Relaxed structures from a DFT study of Fe on Al's site at the threading screw (c-type) dislocation in AlN (P63mc)

They can include metastable forms and reference structures, such as a clean host or a free molecule. Learned potentials proposed many of the starting structures, and made any amorphous part.

The defect in the dipole's cell (Al335FeN336, charge -1, net moment 4 μB), relaxed in r2SCAN:
672
Lattice="17.0646 -18.8737 2.4891 20.2065 18.8737 -2.4891 0 0 9.9566" pbc="T T T"
N 26.647 11.682 -1.413
N 17.385 11.668 -1.336
N 15.862 14.316 -1.344
N 20.463 11.692 -1.204
N 23.556 11.693 -1.232
N 18.913 14.407 -1.095
Al 14.234 9.891 -1.03
N 22.01 14.403 -1.043
Al 26.673 9.879 -0.871
Al 15.804 7.224 -0.827
Al 17.356 9.885 -0.769
Al 15.804 12.543 -0.833
N 20.448 17.109 -0.783
Al 25.12 7.187 -0.747
Al 20.455 9.889 -0.654
Al 23.563 9.887 -0.689
Al 25.12 12.578 -0.671
Al 17.351 4.505 -0.558
Al 18.904 7.191 -0.649
Al 22.012 7.189 -0.622
Al 18.899 12.588 -0.623
Al 22.008 12.585 -0.57
Al 20.458 4.496 -0.469
Al 23.578 4.489 -0.525
Al 17.332 15.281 -0.511
Al 20.449 15.279 -0.381
Al 18.907 1.81 -0.233
Al 22.023 1.804 -0.227
N 34.368 1.811 -0.233
N 4.913 4.506 -0.104
N 31.191 1.861 0.006
Al 1.796 0.884 0.1
Al 4.895 0.883 0.097
N 7.979 4.614 0.098
Al 14.12 -0.92 0.2
Al 35.949 0.879 0.154
N 9.334 2.074 0.176
N 32.836 4.521 0.221
Al 26.562 -0.945 0.276
Al 7.939 0.928 0.255
Al 32.756 0.89 0.278
N 9.598 7.204 0.4
Al 15.771 -3.578 0.495
Al 25.081 -3.6 0.513
Al 6.452 3.596 0.485
N 11.155 9.886 0.537
N 11.069 -4.5 0.605
N 29.779 -4.521 0.638
N 11.159 4.503 0.588
Al 29.663 -1.516 0.713
Al 11.064 1.502 0.674
N 29.715 4.505 0.683
Al 12.668 -3.526 0.827
Al 7.979 6.349 0.807
N 12.711 7.204 0.756
Al 26.601 -6.352 0.88
Al 28.072 -3.787 0.924
Al 31.316 3.523 0.909
Al 9.448 3.773 0.884
N 28.191 7.193 0.882
N 14.262 9.898 0.872
N 12.874 1.962 1.039
N 26.636 9.877 1.029
N 7.981 -4.486 1.062
N 31.477 -1.962 1.087
N 26.619 4.49 1.116
N 14.283 4.554 1.095
N 15.819 7.211 1.074
N 25.085 7.188 1.15
N 17.367 9.897 1.13
N 15.819 12.595 1.062
Al 11.134 -6.284 1.183
N 9.563 -1.737 1.229
Al 11.12 6.306 1.165
N 20.455 9.894 1.247
N 23.545 9.895 1.212
N 25.095 12.595 1.232
Al 9.575 -8.991 1.323
Al 29.741 -6.3 1.256
N 28.192 1.753 1.251
N 17.348 4.474 1.342
Al 29.783 6.279 1.284
N 18.905 7.182 1.251
N 21.997 7.184 1.279
Al 12.676 9.002 1.311
N 18.912 12.607 1.276
N 22.003 12.601 1.33
N 4.904 -4.476 1.352
N 20.445 4.473 1.433
N 23.544 4.475 1.378
N 17.362 15.321 1.381
Al 9.567 -3.619 1.517
N 6.43 -1.775 1.534
Al 28.224 8.979 1.469
Al 14.227 11.698 1.46
N 20.458 15.303 1.517
Al 8.018 -6.301 1.556
Al 31.339 -3.686 1.593
N 15.771 1.749 1.579
N 25.068 1.774 1.558
Al 28.208 3.615 1.566
Al 12.706 3.684 1.558
Al 14.238 6.347 1.572
Al 26.664 6.295 1.636
Al 15.789 9.011 1.616
N 3.35 -1.769 1.677
N 34.381 -1.738 1.654
N 18.881 1.769 1.668
N 21.986 1.769 1.674
Al 25.107 8.981 1.719
Al 26.655 11.65 1.67
Al 17.342 11.693 1.743
Al 15.762 14.403 1.721
Al 17.337 6.299 1.81
Al 18.896 8.99 1.798
Al 22.003 8.988 1.834
Al 23.556 11.682 1.846
Al 6.469 -3.61 1.922
Al 15.775 3.609 1.913
Al 20.448 6.292 1.91
Al 23.557 6.291 1.859
Al 20.447 11.689 1.872
N 17.302 -0.929 1.99
N 20.419 -0.924 1.978
N 23.514 -0.933 2.008
N 1.794 0.926 2
N 4.9 0.93 2.002
N 35.939 0.932 2.048
Al 25.112 3.604 1.955
Al 18.881 14.39 1.979
Al 22.002 14.378 2.034
Al 3.357 -3.6 2.083
N 14.096 -0.975 2.12
N 26.539 -0.945 2.133
N 7.946 0.942 2.12
Al 18.887 3.601 2.073
Al 21.999 3.599 2.085
Al 7.88 -0.885 2.231
Al 10.668 -0.713 2.208
Al 29.347 0.759 2.204
Al 14.139 0.948 2.187
Al 26.535 0.88 2.244
N 32.714 0.982 2.196
N 18.867 -14.376 2.339
N 18.871 -3.611 2.259
N 21.982 -3.615 2.274
Al 4.89 -0.911 2.344
Al 17.319 0.911 2.335
Al 20.446 17.071 2.289
N 15.745 -14.372 2.434
N 20.428 -6.296 2.438
N 15.753 -3.616 2.391
N 25.092 -3.628 2.419
N 29.515 -0.962 2.418
Al 32.721 -0.952 2.353
Al 1.792 -0.909 2.387
Al 35.935 -0.911 2.396
Al 20.433 0.91 2.365
Al 23.532 0.908 2.35
N 10.974 1.003 2.437
N 6.472 3.621 2.391
N 17.315 -11.687 2.52
N 20.425 -11.68 2.488
N 18.874 -8.989 2.522
N 17.319 -6.298 2.493
N 23.542 -6.307 2.531
N 23.521 -11.649 2.606
N 15.768 -8.998 2.636
N 21.979 -8.98 2.553
N 14.204 -11.671 2.699
N 25.098 -9 2.731
N 14.21 -6.336 2.694
N 12.639 -3.679 2.732
Al 15.743 -1.766 2.729
Al 18.869 -1.78 2.664
Al 21.973 -1.783 2.678
Al 3.346 1.781 2.682
N 9.553 3.698 2.744
N 8.024 6.327 2.708
N 26.644 -6.332 2.78
N 28.176 -3.703 2.781
Al 25.047 -1.79 2.797
Al 6.432 1.786 2.78
Al 34.369 1.756 2.805
N 31.286 3.681 2.815
Al 17.313 -15.298 2.885
Al 20.418 -15.296 2.862
N 12.645 -8.988 2.89
Al 20.429 -4.478 2.912
Al 18.874 -12.599 3.038
N 11.079 -11.674 3
Al 17.329 -4.478 2.968
Al 23.53 -4.487 2.994
Al 9.492 1.853 3.05
Al 4.904 4.485 2.972
Al 14.206 -15.303 3.054
Al 15.773 -12.599 3.142
Al 21.969 -12.588 3.083
Al 17.333 -9.9 3.148
Al 20.426 -9.888 3.109
Al 18.882 -7.185 3.072
Al 21.976 -7.178 3.096
N 11.086 -6.3 3.084
Al 28.092 -1.848 3.066
N 11.16 6.28 3.066
Al 23.514 -9.871 3.223
N 9.536 -8.988 3.222
Al 15.792 -7.204 3.197
N 29.775 -6.291 3.156
Al 14.244 -4.537 3.179
Al 7.976 4.525 3.229
N 29.737 6.301 3.186
N 12.713 8.976 3.212
Al 14.232 -9.89 3.331
Al 25.07 -7.199 3.274
Al 26.607 -4.522 3.276
Al 12.727 -1.956 3.317
Al 32.89 4.531 3.261
Al 12.673 -12.584 3.385
N 9.426 -3.724 3.386
Al 31.381 1.948 3.398
N 28.071 3.721 3.441
N 28.194 8.99 3.37
N 14.269 11.683 3.358
Al 26.634 -9.876 3.471
Al 12.681 -7.201 3.481
N 7.959 -6.329 3.457
N 31.322 -3.596 3.459
N 12.673 3.527 3.456
N 14.252 6.275 3.467
N 26.61 6.33 3.538
Al 9.567 7.197 3.471
N 15.811 8.981 3.514
Al 11.125 -9.896 3.628
Al 28.188 -7.186 3.574
N 25.083 8.995 3.62
Al 11.128 9.898 3.616
N 17.37 11.686 3.639
N 26.638 11.67 3.571
N 15.84 14.404 3.61
Al 11.103 -4.513 3.671
Al 29.724 -4.489 3.739
Al 11.076 4.501 3.685
Al 29.748 4.501 3.748
N 17.351 6.271 3.709
N 18.908 8.978 3.697
N 22 8.984 3.736
N 23.552 11.698 3.746
Al 9.569 -7.209 3.842
N 6.431 -3.576 3.832
N 10.964 -1.371 3.802
N 29.614 1.369 3.84
N 15.789 3.565 3.804
N 20.447 6.274 3.81
N 23.536 6.278 3.761
Al 12.666 7.197 3.845
N 20.461 11.691 3.773
N 25.072 3.577 3.866
Al 14.23 9.897 3.949
N 18.92 14.398 3.882
N 22.016 14.403 3.936
N 3.344 -3.573 3.982
N 18.888 3.574 3.971
N 21.983 3.573 3.985
Al 28.219 7.199 3.951
N 7.905 -0.868 4.077
N 14.13 0.868 4.102
N 26.542 0.865 4.096
Al 14.202 4.493 4.149
Al 15.779 7.198 4.15
Al 26.664 9.875 4.112
Al 15.79 12.596 4.117
Al 7.969 -4.595 4.177
Al 9.288 -2.055 4.21
Fe 30.915 -1.695 4.186
N 4.884 -0.877 4.243
N 32.87 -0.783 4.243
N 17.311 0.878 4.228
Al 27.937 2.037 4.245
Al 26.614 4.584 4.234
Al 25.094 7.215 4.234
Al 17.341 9.891 4.204
N 20.486 17.106 4.191
N 1.801 -0.877 4.284
N 35.975 -0.87 4.286
N 20.426 0.88 4.264
N 23.516 0.875 4.25
Al 12.468 1.771 4.261
Al 18.888 7.191 4.326
Al 20.448 9.889 4.324
Al 23.554 9.896 4.29
Al 25.119 12.581 4.308
Al 4.902 -4.504 4.431
Al 17.318 4.497 4.417
Al 21.997 7.194 4.357
Al 18.898 12.584 4.354
Al 22.007 12.586 4.408
Al 20.437 4.497 4.509
Al 23.543 4.5 4.457
Al 17.354 15.276 4.465
N 15.808 -1.823 4.624
N 18.894 -1.81 4.562
N 22.003 -1.812 4.578
N 3.38 1.809 4.583
Al 15.712 1.805 4.599
Al 20.459 15.277 4.593
Al 6.432 -1.809 4.671
N 25.132 -1.814 4.699
Al 34.363 -1.78 4.691
N 6.517 1.808 4.681
Al 18.867 1.808 4.738
Al 25.072 1.803 4.689
N 34.452 1.842 4.699
N 17.311 -15.262 4.784
N 20.425 -15.263 4.762
N 20.443 -4.499 4.812
Al 3.347 -1.808 4.761
Al 21.981 1.807 4.757
N 14.19 -15.259 4.948
N 18.877 -12.579 4.938
N 17.334 -4.506 4.867
N 23.564 -4.504 4.897
N 28.294 -1.861 4.92
N 9.698 1.856 4.907
N 4.938 4.497 4.874
N 15.761 -12.576 5.041
N 21.986 -12.571 4.984
N 17.33 -9.896 5.048
N 20.436 -9.884 5.011
N 18.885 -7.195 4.972
N 21.996 -7.188 4.998
N 23.543 -9.876 5.122
N 15.79 -7.226 5.096
N 14.269 -4.613 5.075
Al 17.352 -0.881 5.063
Al 20.447 -0.883 5.056
Al 23.558 -0.883 5.094
Al 1.817 0.884 5.077
Al 4.933 0.88 5.085
Al 35.99 0.885 5.117
N 8.057 4.514 5.12
Al 17.299 -17.095 5.191
N 14.213 -9.876 5.229
N 25.11 -7.205 5.171
N 26.684 -4.522 5.166
N 12.916 -2.073 5.15
Al 14.31 -0.925 5.226
Al 26.746 -0.927 5.206
Al 8.127 0.923 5.184
N 31.553 2.066 5.234
N 32.911 4.618 5.157
N 12.653 -12.536 5.277
Al 18.893 -3.577 5.338
Al 32.956 0.896 5.298
Al 18.869 -14.398 5.416
N 26.67 -9.887 5.37
N 12.652 -7.204 5.384
Al 21.998 -3.58 5.351
N 9.611 7.192 5.368
Al 15.765 -14.401 5.512
N 11.093 -9.886 5.528
N 28.24 -7.198 5.473
Al 20.438 -6.277 5.517
Al 15.796 -3.594 5.457
Al 25.106 -3.582 5.507
Al 6.477 3.579 5.479
N 11.158 9.879 5.515
Al 17.331 -11.699 5.597
Al 20.425 -11.689 5.566
Al 18.885 -8.987 5.599
Al 21.978 -8.976 5.633
Al 17.343 -6.286 5.568
Al 23.541 -6.279 5.613
N 11.092 -4.502 5.57
N 29.822 -4.482 5.639
N 11.18 4.501 5.579
N 29.732 4.505 5.649
Al 23.514 -11.67 5.693
Al 15.798 -9.003 5.716
N 9.541 -7.199 5.742
Al 11.187 -1.496 5.652
Al 29.826 1.481 5.711
N 12.707 7.19 5.742
Al 14.236 -11.677 5.771
Al 25.083 -8.986 5.81
Al 14.271 -6.348 5.787
Al 28.216 -3.517 5.839
Al 9.581 3.53 5.805
Al 8.019 6.294 5.778
N 14.264 9.881 5.848
Al 26.645 -6.29 5.851
Al 12.802 -3.769 5.861
Al 31.445 3.761 5.939
N 28.189 7.208 5.852
Al 12.681 -8.996 5.968
N 9.379 -1.959 6.022
N 14.271 4.487 6.032
N 15.813 7.188 6.046
N 26.646 9.9 6.011
N 15.849 12.543 6.018
Al 11.125 -11.683 6.085
Al 11.132 -6.302 6.149
N 7.969 -4.551 6.082
N 28.009 1.952 6.06
N 26.611 4.551 6.138
N 25.081 7.21 6.134
N 17.373 9.875 6.103
Al 29.747 -6.26 6.241
N 12.688 1.741 6.199
Al 11.117 6.286 6.155
N 18.907 7.177 6.228
N 20.458 9.891 6.225
N 23.547 9.904 6.191
N 25.107 12.607 6.207
Al 9.576 -8.994 6.298
N 4.905 -4.47 6.331
N 17.348 4.476 6.32
Al 29.78 6.297 6.251
N 21.999 7.184 6.258
Al 12.678 8.99 6.289
N 18.921 12.597 6.256
N 22.011 12.603 6.308
N 31.436 -1.664 6.406
N 20.449 4.472 6.411
N 23.545 4.473 6.357
Al 28.231 8.994 6.448
Al 14.241 11.677 6.427
N 17.386 15.301 6.373
Al 9.546 -3.679 6.542
Al 31.334 -3.537 6.535
N 15.819 1.777 6.503
Al 12.684 3.622 6.488
Al 14.233 6.303 6.526
N 20.473 15.303 6.493
Al 8.013 -6.341 6.558
N 34.497 -1.772 6.593
N 6.483 -1.746 6.567
N 25.111 1.746 6.587
N 18.899 1.771 6.64
Al 28.191 3.669 6.598
Al 26.661 6.336 6.637
Al 15.79 8.992 6.588
Al 26.678 11.685 6.648
N 3.375 -1.766 6.662
N 22.003 1.767 6.658
Al 25.112 9.001 6.702
Al 17.361 11.66 6.72
Al 15.844 14.29 6.718
Al 17.339 6.297 6.788
Al 23.56 6.293 6.838
Al 18.902 8.981 6.775
Al 22.008 8.989 6.813
Al 23.567 11.691 6.824
Al 6.476 -3.604 6.901
Al 15.781 3.612 6.89
Al 25.119 3.6 6.935
Al 20.451 6.29 6.889
Al 20.458 11.685 6.851
N 17.348 -0.928 6.968
N 20.45 -0.924 6.957
N 23.566 -0.933 6.989
N 1.826 0.926 6.978
N 4.946 0.932 6.981
N 35.995 0.935 7.025
Al 18.893 3.602 7.047
Al 18.908 14.379 6.961
Al 22.017 14.381 7.012
N 17.332 -17.058 7.09
Al 3.364 -3.598 7.065
N 26.765 -0.98 7.126
N 14.305 -0.938 7.091
N 8.153 0.977 7.105
Al 22.006 3.597 7.067
N 18.888 -3.611 7.238
Al 8.113 -0.945 7.173
Al 11.574 0.725 7.178
Al 14.366 0.889 7.2
Al 26.743 0.934 7.202
N 32.948 0.962 7.176
N 18.883 -14.375 7.317
N 21.999 -3.615 7.25
Al 4.933 -0.909 7.326
Al 33.014 -0.882 7.265
Al 30.284 -0.652 7.299
Al 17.357 0.913 7.309
Al 20.453 0.91 7.344
Al 23.567 0.906 7.335
Al 20.472 17.068 7.274
N 15.771 -14.36 7.411
N 20.438 -6.298 7.417
N 15.777 -3.619 7.363
N 25.117 -3.624 7.402
N 11.28 -0.992 7.409
Al 1.821 -0.908 7.366
Al 36.003 -0.909 7.37
N 6.494 3.617 7.375
N 17.327 -11.681 7.497
N 20.438 -11.684 7.467
N 18.882 -8.99 7.5
N 21.99 -8.988 7.533
N 17.33 -6.3 7.469
N 23.551 -6.304 7.512
N 29.892 1.058 7.516
N 23.546 -11.679 7.589
N 15.778 -8.988 7.616
Al 18.898 -1.781 7.645
N 14.226 -11.64 7.671
N 25.104 -9.006 7.707
N 14.226 -6.322 7.688
N 26.66 -6.342 7.741
N 12.697 -3.693 7.721
N 28.235 -3.683 7.746
Al 15.816 -1.783 7.75
Al 22.004 -1.784 7.653
Al 25.131 -1.773 7.734
Al 3.376 1.782 7.657
Al 6.504 1.768 7.715
N 9.609 3.681 7.711
N 8.037 6.335 7.67
Al 20.435 -15.297 7.839
Al 34.457 1.789 7.821
N 31.348 3.715 7.8
Al 17.33 -15.295 7.862
N 12.649 -8.978 7.868
Al 17.344 -4.483 7.943
Al 20.442 -4.479 7.89
Al 14.233 -15.282 8.016
Al 18.883 -12.598 8.016
N 11.091 -11.66 7.988
N 11.091 -6.274 8.05
Al 23.545 -4.48 7.976
Al 12.757 -1.847 8.023
Al 4.917 4.477 7.953
Al 15.785 -12.588 8.116
Al 21.981 -12.597 8.064
Al 17.34 -9.895 8.128
Al 20.433 -9.891 8.088
Al 18.889 -7.185 8.05
Al 21.985 -7.182 8.075
N 29.784 -6.308 8.14
Al 31.416 1.871 8.103
N 11.164 6.299 8.057
Al 23.527 -9.889 8.198
N 9.541 -8.968 8.2
Al 15.803 -7.197 8.184
Al 25.081 -7.203 8.242
Al 14.273 -4.52 8.206
Al 26.636 -4.534 8.204
Al 8.004 4.537 8.158
N 29.742 6.287 8.151
N 12.715 8.983 8.189
Al 14.243 -9.87 8.311
Al 28.158 -1.955 8.323
Al 9.519 1.959 8.299
Al 32.925 4.528 8.287
N 28.198 8.981 8.348
N 14.273 11.67 8.33
Al 12.711 -12.529 8.372
Al 26.637 -9.889 8.445
N 31.447 -3.727 8.423
N 9.578 -3.521 8.44
N 12.825 3.725 8.358
N 14.293 6.329 8.427
Al 12.685 -7.189 8.455
N 8 -6.27 8.454
N 28.226 3.532 8.493
N 26.651 6.277 8.532
Al 9.568 7.197 8.454
N 15.825 8.994 8.49
Al 11.127 -9.88 8.609
Al 28.192 -7.195 8.553
Al 11.147 4.513 8.645
N 25.098 8.981 8.6
Al 11.124 9.884 8.594
Al 11.175 -4.495 8.668
Al 29.781 -4.51 8.696
Al 29.821 4.496 8.745
N 17.366 6.278 8.691
N 23.552 6.269 8.737
N 18.919 8.973 8.677
N 22.007 8.98 8.714
Al 9.586 -7.188 8.832
N 6.462 -3.561 8.793
N 29.886 -1.344 8.847
N 11.284 1.376 8.778
N 15.822 3.578 8.801
N 25.107 3.561 8.826
N 20.46 6.271 8.789
Al 12.682 7.208 8.812
N 18.911 3.574 8.948
Al 28.235 7.187 8.94
N 3.363 -3.571 8.963
N 14.345 0.871 9.047
N 22.007 3.571 8.965
Al 8.049 -4.487 9.136
N 8.12 -0.864 9.089
N 32.978 -0.85 9.127
N 26.763 0.862 9.113
Al 14.283 4.597 9.148
Al 31.582 -2.038 9.224
N 4.938 -0.875 9.219
N 17.369 0.879 9.209
N 20.459 0.88 9.243
N 23.576 0.875 9.229
Al 12.962 2.057 9.183
Al 26.696 4.482 9.189
Al 9.78 -1.767 9.25
N 1.822 -0.878 9.265
N 36.002 -0.874 9.27
Al 28.455 1.749 9.252
Al 4.932 -4.492 9.406
N 18.866 -1.808 9.545
Al 6.537 -1.802 9.587
N 21.976 -1.814 9.551
N 25.055 -1.833 9.626
N 3.351 1.811 9.557
N 6.439 1.825 9.611
Al 15.819 1.811 9.639
Al 25.184 1.795 9.611
N 20.44 -15.262 9.739
Al 3.382 -1.805 9.732
N 15.73 -1.807 9.651
Al 34.437 -1.797 9.714
N 17.328 -15.258 9.764
N 17.308 -4.497 9.846
N 20.427 -4.498 9.79
N 14.219 -15.243 9.922
N 18.88 -12.576 9.917
N 23.538 -4.513 9.875
N 12.55 -1.855 9.881
N 15.768 -12.565 10.018
N 21.989 -12.578 9.964
N 17.324 -9.885 10.028
N 20.432 -9.885 9.989
N 18.874 -7.19 9.951
N 21.983 -7.192 9.974
Al 20.428 -0.884 10.034
N 23.535 -9.886 10.096
N 15.766 -7.195 10.081
N 25.082 -7.237 10.142
N 26.598 -4.633 10.1
N 14.19 -4.513 10.097
Al 17.314 -0.878 10.052
Al 23.522 -0.887 10.06
Al 17.333 -17.09 10.172
N 14.211 -9.868 10.21
N 27.933 -2.109 10.15
N 12.669 -12.538 10.27
N 26.665 -9.892 10.348
Al 18.876 -3.576 10.315
Al 21.981 -3.58 10.329
Al 18.881 -14.395 10.394
N 12.638 -7.193 10.353
Al 15.783 -14.387 10.488
Al 20.428 -11.69 10.544
N 11.093 -9.883 10.506
N 28.221 -7.215 10.456
Al 20.429 -6.276 10.495
Al 17.334 -11.69 10.576
Al 18.881 -8.983 10.578
Al 21.974 -8.979 10.609
Al 17.332 -6.277 10.551
Al 23.528 -6.288 10.586
Al 23.517 -11.676 10.663
Al 15.789 -8.984 10.696
N 9.543 -7.192 10.729
Al 14.244 -11.669 10.758
Al 25.07 -9.004 10.787
Al 14.23 -6.293 10.759
Al 12.678 -8.985 10.946
Al 11.129 -11.683 11.058
N 17.3 -17.063 12.074
